Relaxed structures from a DFT study of these cases:
- Pt on Ru's site in RuAl (Pm-3m)
- Pt on Al's site in RuAl (Pm-3m)

They can include metastable forms and reference structures, such as a clean host or a free molecule. Learned potentials proposed many of the starting structures, and made any amorphous part.

A periodic cell (Al108PtRu107), relaxed in r2SCAN:
216
Lattice="8.9509 8.9509 8.9509 -8.9509 8.9509 -8.9509 -8.9509 -8.9509 8.9509" pbc="T T T"
Al -7.433 7.433 -7.433
Ru -8.951 5.965 -5.965
Ru -5.959 5.959 -5.959
Ru -5.965 8.951 -5.965
Al -10.442 4.473 -4.473
Al -7.46 4.473 -4.473
Al -4.475 4.475 -4.475
Al -7.461 7.461 -4.479
Al -4.473 7.46 -4.473
Al -4.473 10.442 -4.473
Ru -11.935 2.982 -2.982
Ru -8.951 2.982 -2.982
Ru -5.967 2.982 -2.982
Ru -2.992 2.992 -2.992
Ru -8.951 5.967 -2.983
Ru -5.969 5.969 -2.984
Ru -2.982 5.967 -2.982
Ru -5.967 8.951 -2.983
Ru -2.982 8.951 -2.982
Ru -2.982 11.935 -2.982
Al -13.43 1.49 -1.49
Al -10.444 1.49 -1.49
Al -7.458 1.49 -1.49
Al -4.472 1.49 -1.49
Al -1.518 1.518 -1.518
Al -10.443 4.475 -1.492
Al -7.459 4.475 -1.492
Al -4.478 4.478 -1.491
Al -1.49 4.472 -1.49
Al -7.461 7.461 -1.493
Al -4.475 7.459 -1.492
Al -1.49 7.458 -1.49
Al -4.475 10.443 -1.492
Al -1.49 10.444 -1.49
Al -1.49 13.43 -1.49
Ru -14.936 0 0
Ru -11.939 0 0
Ru -8.951 0 0
Ru -5.963 0 0
Ru -2.966 0 0
Pt 0 0 0
Ru -11.934 2.984 0
Ru -8.951 2.984 0
Ru -5.968 2.984 0
Ru -2.986 2.986 0
Ru 0 2.966 0
Ru -8.951 5.967 0
Ru -5.969 5.969 0
Ru -2.984 5.968 0
Ru 0 5.963 0
Ru -5.967 8.951 0
Ru -2.984 8.951 0
Ru 0 8.951 0
Ru -2.984 11.934 0
Ru 0 11.939 0
Ru 0 14.936 0
Al -13.43 -1.49 1.49
Al -10.444 -1.49 1.49
Al -7.458 -1.49 1.49
Al -4.472 -1.49 1.49
Al -1.518 -1.518 1.518
Al -13.43 1.49 1.49
Al -10.444 1.49 1.49
Al -7.458 1.49 1.49
Al -4.472 1.49 1.49
Al -1.518 1.518 1.518
Al 1.518 1.518 1.518
Al -10.443 4.475 1.492
Al -7.459 4.475 1.492
Al -4.478 4.478 1.491
Al -1.49 4.472 1.49
Al 1.49 4.472 1.49
Al -7.461 7.461 1.493
Al -4.475 7.459 1.492
Al -1.49 7.458 1.49
Al 1.49 7.458 1.49
Al -4.475 10.443 1.492
Al -1.49 10.444 1.49
Al 1.49 10.444 1.49
Al -1.49 13.43 1.49
Al 1.49 13.43 1.49
Ru -11.935 -2.982 2.982
Ru -8.951 -2.982 2.982
Ru -5.967 -2.982 2.982
Ru -2.992 -2.992 2.992
Ru -11.934 0 2.984
Ru -8.951 0 2.984
Ru -5.968 0 2.984
Ru -2.986 0 2.986
Ru 0 0 2.966
Ru -11.935 2.982 2.982
Ru -8.951 2.982 2.982
Ru -5.967 2.982 2.982
Ru -2.992 2.992 2.992
Ru 0 2.986 2.986
Ru 2.992 2.992 2.992
Ru -8.951 5.967 2.983
Ru -5.969 5.969 2.984
Ru -2.982 5.967 2.982
Ru 0 5.968 2.984
Ru 2.982 5.967 2.982
Ru -5.967 8.951 2.983
Ru -2.982 8.951 2.982
Ru 0 8.951 2.984
Ru 2.982 8.951 2.982
Ru -2.982 11.935 2.982
Ru 0 11.934 2.984
Ru 2.982 11.935 2.982
Al -10.442 -4.473 4.473
Al -7.46 -4.473 4.473
Al -4.475 -4.475 4.475
Al -10.443 -1.492 4.475
Al -7.459 -1.492 4.475
Al -4.478 -1.491 4.478
Al -1.49 -1.49 4.472
Al -10.443 1.492 4.475
Al -7.459 1.492 4.475
Al -4.478 1.491 4.478
Al -1.49 1.49 4.472
Al 1.49 1.49 4.472
Al -10.442 4.473 4.473
Al -7.46 4.473 4.473
Al -4.475 4.475 4.475
Al -1.491 4.478 4.478
Al 1.491 4.478 4.478
Al 4.475 4.475 4.475
Al -7.461 7.461 4.479
Al -4.473 7.46 4.473
Al -1.492 7.459 4.475
Al 1.492 7.459 4.475
Al 4.473 7.46 4.473
Al -4.473 10.442 4.473
Al -1.492 10.443 4.475
Al 1.492 10.443 4.475
Al 4.473 10.442 4.473
Ru -8.951 -5.965 5.965
Ru -5.959 -5.959 5.959
Ru -8.951 -2.983 5.967
Ru -5.969 -2.984 5.969
Ru -2.982 -2.982 5.967
Ru -8.951 0 5.967
Ru -5.969 0 5.969
Ru -2.984 0 5.968
Ru 0 0 5.963
Ru -8.951 2.983 5.967
Ru -5.969 2.984 5.969
Ru -2.982 2.982 5.967
Ru 0 2.984 5.968
Ru 2.982 2.982 5.967
Ru -8.951 5.965 5.965
Ru -5.959 5.959 5.959
Ru -2.984 5.969 5.969
Ru 0 5.969 5.969
Ru 2.984 5.969 5.969
Ru 5.959 5.959 5.959
Ru -5.965 8.951 5.965
Ru -2.983 8.951 5.967
Ru 0 8.951 5.967
Ru 2.983 8.951 5.967
Ru 5.965 8.951 5.965
Al -7.433 -7.433 7.433
Al -7.433 7.433 7.433
Al 7.433 7.433 7.433
Al -7.461 -4.479 7.461
Al -4.473 -4.473 7.46
Al -7.461 -1.493 7.461
Al -4.475 -1.492 7.459
Al -1.49 -1.49 7.458
Al -7.461 1.493 7.461
Al -4.475 1.492 7.459
Al -1.49 1.49 7.458
Al 1.49 1.49 7.458
Al -7.461 4.479 7.461
Al -4.473 4.473 7.46
Al -1.492 4.475 7.459
Al 1.492 4.475 7.459
Al 4.473 4.473 7.46
Al -4.479 7.461 7.461
Al -1.493 7.461 7.461
Al 1.493 7.461 7.461
Al 4.479 7.461 7.461
Ru -5.965 -5.965 8.951
Ru -5.967 -2.983 8.951
Ru -2.982 -2.982 8.951
Ru -5.967 0 8.951
Ru -2.984 0 8.951
Ru 0 0 8.951
Ru -5.967 2.983 8.951
Ru -2.982 2.982 8.951
Ru 0 2.984 8.951
Ru 2.982 2.982 8.951
Ru -5.965 5.965 8.951
Ru -2.983 5.967 8.951
Ru 0 5.967 8.951
Ru 2.983 5.967 8.951
Ru 5.965 5.965 8.951
Al -4.473 -4.473 10.442
Al -4.475 -1.492 10.443
Al -1.49 -1.49 10.444
Al -4.475 1.492 10.443
Al -1.49 1.49 10.444
Al 1.49 1.49 10.444
Al -4.473 4.473 10.442
Al -1.492 4.475 10.443
Al 1.492 4.475 10.443
Al 4.473 4.473 10.442
Ru -2.982 -2.982 11.935
Ru -2.984 0 11.934
Ru 0 0 11.939
Ru -2.982 2.982 11.935
Ru 0 2.984 11.934
Ru 2.982 2.982 11.935
Al -1.49 -1.49 13.43
Al -1.49 1.49 13.43
Al 1.49 1.49 13.43
Ru 0 0 14.936

A periodic cell (Al107PtRu108), relaxed in r2SCAN:
216
Lattice="8.9509 8.9509 8.9509 -8.9509 8.9509 -8.9509 -8.9509 -8.9509 8.9509" pbc="T T T"
Al -7.459 7.463 -7.459
Ru -8.955 5.974 -5.963
Ru -5.963 5.974 -5.963
Ru -5.95 8.934 -5.95
Al -10.441 4.475 -4.477
Al -7.459 4.477 -4.478
Al -4.477 4.475 -4.477
Al -4.456 7.439 -4.456
Al -7.459 7.451 -4.468
Al -4.468 10.443 -4.468
Ru -8.95 2.983 -2.984
Ru -5.968 2.983 -2.984
Ru -8.949 5.962 -2.978
Ru -5.969 5.962 -2.978
Ru -2.984 5.967 -2.984
Ru -5.963 8.947 -2.99
Ru -2.978 8.953 -2.978
Ru -2.978 11.933 -2.978
Al -10.444 1.492 -1.489
Al -7.459 1.492 -1.491
Al -4.474 1.492 -1.489
Al -10.443 4.474 -1.49
Al -7.459 4.471 -1.488
Al -4.475 4.474 -1.49
Al -1.512 4.495 -1.512
Al -7.459 7.462 -1.494
Al -4.477 7.46 -1.492
Al -1.49 7.459 -1.49
Al -4.478 10.443 -1.494
Al -1.488 10.443 -1.488
Al -1.49 13.426 -1.49
Ru -8.953 0.001 0.001
Ru -5.965 0.001 0.001
Ru -11.941 2.987 -0.004
Ru -8.953 2.982 0.001
Ru -5.965 2.982 0.001
Ru -2.977 2.987 -0.004
Ru -0.017 3.001 -0.017
Ru -8.95 5.967 0.001
Ru -5.968 5.967 0.001
Ru -2.989 5.973 0.002
Ru -0.004 5.96 -0.004
Ru 0.001 8.948 0.001
Ru -5.969 8.952 -0.003
Ru -2.984 8.952 0.001
Ru -2.984 11.934 0.001
Ru 0.001 11.937 0.001
Ru -0.004 14.925 -0.004
Al -10.444 -1.489 1.492
Al -7.459 -1.491 1.492
Al -4.474 -1.489 1.492
Al -13.431 1.492 1.492
Al -10.449 1.492 1.492
Al -7.459 1.492 1.492
Al -4.469 1.492 1.492
Al -1.487 1.492 1.492
Pt 1.492 1.492 1.492
Al -10.444 4.473 1.492
Al -7.459 4.475 1.492
Al -4.474 4.473 1.492
Al -1.5 4.483 1.492
Al 1.492 4.471 1.492
Al -7.459 7.46 1.492
Al -4.479 7.463 1.492
Al -1.489 7.457 1.492
Al 1.492 7.453 1.492
Al -4.476 10.443 1.492
Al -1.491 10.443 1.492
Al 1.492 10.443 1.492
Al -1.489 13.428 1.492
Al 1.492 13.432 1.492
Ru -8.95 -2.984 2.983
Ru -5.968 -2.984 2.983
Ru -11.941 -0.004 2.987
Ru -8.953 0.001 2.982
Ru -5.965 0.001 2.982
Ru -2.977 -0.004 2.987
Ru -0.017 -0.017 3.001
Ru -11.941 2.987 2.987
Ru -8.953 2.982 2.982
Ru -5.965 2.982 2.982
Ru -2.977 2.987 2.987
Ru -0.017 3.001 3.001
Ru 3.001 3.001 3.001
Ru -8.95 5.967 2.983
Ru -5.968 5.967 2.983
Ru -2.989 5.973 2.982
Ru -0.004 5.96 2.987
Ru 2.987 5.96 2.987
Ru 0.001 8.948 2.982
Ru 2.982 8.948 2.982
Ru -5.969 8.952 2.986
Ru -2.984 8.952 2.983
Ru -2.984 11.934 2.983
Ru 0.001 11.937 2.982
Ru 2.982 11.937 2.982
Al -10.441 -4.477 4.475
Al -7.459 -4.478 4.477
Al -4.477 -4.477 4.475
Al -10.443 -1.49 4.474
Al -7.459 -1.488 4.471
Al -4.475 -1.49 4.474
Al -1.512 -1.512 4.495
Al -10.444 1.492 4.473
Al -7.459 1.492 4.475
Al -4.474 1.492 4.473
Al -1.5 1.492 4.483
Al 1.492 1.492 4.471
Al -10.443 4.474 4.474
Al -7.459 4.471 4.471
Al -4.475 4.474 4.474
Al -1.512 4.495 4.495
Al 1.492 4.483 4.483
Al 4.495 4.495 4.495
Al -7.459 7.462 4.477
Al -4.477 7.46 4.475
Al -1.49 7.459 4.474
Al 1.492 7.457 4.473
Al 4.474 7.459 4.474
Al -4.478 10.443 4.477
Al -1.488 10.443 4.471
Al 1.492 10.443 4.475
Al 4.471 10.443 4.471
Ru -8.955 -5.963 5.974
Ru -5.963 -5.963 5.974
Ru -8.949 -2.978 5.962
Ru -5.969 -2.978 5.962
Ru -2.984 -2.984 5.967
Ru -8.95 0.001 5.967
Ru -5.968 0.001 5.967
Ru -2.989 0.002 5.973
Ru -0.004 -0.004 5.96
Ru -8.95 2.983 5.967
Ru -5.968 2.983 5.967
Ru -2.989 2.982 5.973
Ru -0.004 2.987 5.96
Ru 2.987 2.987 5.96
Ru -8.949 5.962 5.962
Ru -5.969 5.962 5.962
Ru -2.984 5.967 5.967
Ru 0.002 5.973 5.973
Ru 2.982 5.973 5.973
Ru 5.967 5.967 5.967
Ru -5.963 8.947 5.974
Ru -2.978 8.953 5.962
Ru 0.001 8.952 5.967
Ru 2.983 8.952 5.967
Ru 5.962 8.953 5.962
Ru -2.978 11.933 5.962
Ru 5.962 11.933 5.962
Al -4.456 -4.456 7.439
Al -4.456 7.439 7.439
Al 7.439 7.439 7.439
Al -7.459 -7.459 7.463
Al -7.459 -4.468 7.451
Al -7.459 -1.494 7.462
Al -4.477 -1.492 7.46
Al -1.49 -1.49 7.459
Al -7.459 1.492 7.46
Al -4.479 1.492 7.463
Al -1.489 1.492 7.457
Al 1.492 1.492 7.453
Al -7.459 4.477 7.462
Al -4.477 4.475 7.46
Al -1.49 4.474 7.459
Al 1.492 4.473 7.457
Al 4.474 4.474 7.459
Al -7.459 7.451 7.451
Al -1.492 7.46 7.46
Al 1.492 7.463 7.463
Al 4.475 7.46 7.46
Al -4.468 10.443 7.451
Al 7.451 10.443 7.451
Ru -5.95 -5.95 8.934
Ru -5.963 -2.99 8.947
Ru 0.001 0.001 8.948
Ru 0.001 2.982 8.948
Ru 2.982 2.982 8.948
Ru -5.963 5.974 8.947
Ru -5.95 8.934 8.934
Ru -2.99 8.947 8.947
Ru 5.974 8.947 8.947
Ru 8.934 8.934 8.934
Ru -2.978 -2.978 8.953
Ru -5.969 -0.003 8.952
Ru -2.984 0.001 8.952
Ru -5.969 2.986 8.952
Ru -2.984 2.983 8.952
Ru -2.978 5.962 8.953
Ru 0.001 5.967 8.952
Ru 2.983 5.967 8.952
Ru 5.962 5.962 8.953
Al -4.468 -4.468 10.443
Al -4.478 -1.494 10.443
Al -1.488 -1.488 10.443
Al -4.476 1.492 10.443
Al -1.491 1.492 10.443
Al 1.492 1.492 10.443
Al -4.478 4.477 10.443
Al -1.488 4.471 10.443
Al 1.492 4.475 10.443
Al 4.471 4.471 10.443
Al -4.468 7.451 10.443
Al 7.451 7.451 10.443
Ru -2.978 -2.978 11.933
Ru -2.984 0.001 11.934
Ru 0.001 0.001 11.937
Ru -2.984 2.983 11.934
Ru 0.001 2.982 11.937
Ru 2.982 2.982 11.937
Ru -2.978 5.962 11.933
Ru 5.962 5.962 11.933
Al -1.49 -1.49 13.426
Al -1.489 1.492 13.428
Al 1.492 1.492 13.432
Ru -0.004 -0.004 14.925
